Relaxed point defects in KNaLa2V2O8 (P4/nmm)

Each is one defect in a periodic cell, named by the atoms that it adds and removes. Nearby atoms may have rearranged, and its site needn't be the most stable one. Unless it was free, the lattice is the bulk crystal's, which may come from another functional.

One interstitial He atom (HeK8La16Na8O64V16), relaxed in r2SCAN with the lattice free:
113
Lattice="-7.6304 0 0 0 7.6303 0 11.4456 -11.4455 -25.7065" pbc="T T T"
K 10.483 -8.578 -24.372
K 10.483 -4.767 -24.372
K 6.667 -8.541 -24.304
K 6.667 -4.804 -24.304
O 4.727 -10.488 -24.176
O 8.608 -10.488 -24.176
O 4.748 -6.672 -24.177
O 8.586 -6.672 -24.177
V 4.754 -6.672 -22.49
V 8.581 -6.672 -22.49
V 4.754 -2.857 -22.496
V 8.581 -2.857 -22.496
O 4.759 -8.58 -22.111
O 8.576 -8.58 -22.111
O 2.852 -6.672 -22.105
O 6.667 -6.672 -22.119
O 4.759 -4.765 -22.111
O 8.576 -4.765 -22.111
O 2.852 -2.857 -22.093
O 6.667 -2.857 -22.122
La 2.852 -8.581 -20.481
La 6.667 -8.582 -20.483
La 2.852 -4.764 -20.481
La 6.667 -4.763 -20.483
O 4.763 -6.672 -20.023
O 8.572 -6.672 -20.023
O 4.768 -2.857 -20.017
O 8.567 -2.857 -20.017
O 2.852 -4.765 -18.092
O 6.667 -4.767 -18.092
O 2.852 -0.949 -18.092
O 6.667 -0.948 -18.092
La 0.944 -6.672 -17.631
La 4.761 -6.672 -17.631
La 0.943 -2.857 -17.629
La 4.761 -2.857 -17.629
O 2.852 -6.672 -15.99
O 6.667 -6.672 -15.989
O 0.944 -4.766 -15.989
O 4.76 -4.766 -15.989
O 2.852 -2.857 -15.989
O 6.667 -2.857 -15.989
O 0.944 -0.949 -15.989
O 4.76 -0.949 -15.989
V 2.852 -4.765 -15.602
V 6.667 -4.765 -15.601
V 2.852 -0.949 -15.602
V 6.667 -0.949 -15.601
Na 0.944 -2.857 -14.067
Na 4.76 -2.857 -14.067
Na 0.946 0.958 -14.067
Na 4.759 0.958 -14.067
O -0.963 -4.765 -13.934
O 2.852 -4.765 -13.935
O 2.852 -0.95 -13.935
O -0.963 -0.949 -13.934
O 0.941 -2.857 -11.766
O 4.763 -2.857 -11.766
O 0.948 0.958 -11.767
O 4.756 0.958 -11.767
Na -0.963 -4.764 -11.633
Na 2.852 -4.765 -11.634
Na -0.963 -0.951 -11.633
Na 2.852 -0.95 -11.634
V -2.87 -2.857 -10.099
V 0.944 -2.857 -10.099
V -2.871 0.958 -10.1
V 0.945 0.958 -10.1
O -0.963 -2.857 -9.708
O 2.852 -2.857 -9.714
O -2.87 -0.95 -9.712
O 0.944 -0.95 -9.712
O -0.963 0.958 -9.715
O 2.852 0.958 -9.709
O -2.87 2.865 -9.712
O 0.944 2.865 -9.712
La 2.852 -0.95 -8.072
La -0.963 -0.947 -8.07
La -0.963 2.863 -8.07
La 2.852 2.866 -8.072
O -2.875 -2.857 -7.609
O 0.949 -2.857 -7.609
O -2.864 0.958 -7.609
O 0.938 0.958 -7.609
O -0.963 -0.952 -5.677
O -4.778 -0.936 -5.684
O -4.778 2.852 -5.684
O -0.963 2.868 -5.677
La -2.875 0.958 -5.218
La 0.949 0.958 -5.218
La -2.869 4.773 -5.22
La 0.943 4.773 -5.22
O -2.87 -0.951 -3.59
O 0.944 -0.951 -3.59
O -4.778 0.958 -3.576
O -0.963 0.958 -3.584
O -2.87 2.866 -3.59
O 0.944 2.866 -3.59
O -4.778 4.773 -3.611
O -0.963 4.773 -3.593
V -4.778 -0.956 -3.204
V -0.963 -0.955 -3.21
V -4.778 2.872 -3.204
V -0.963 2.871 -3.21
O -4.778 2.9 -1.525
O -0.963 2.875 -1.524
O -4.778 6.646 -1.525
O -0.963 6.671 -1.524
K -6.724 0.958 -1.397
K -2.833 0.958 -1.397
K -6.69 4.773 -1.329
K -2.867 4.773 -1.329
He -4.778 0.958 0.002
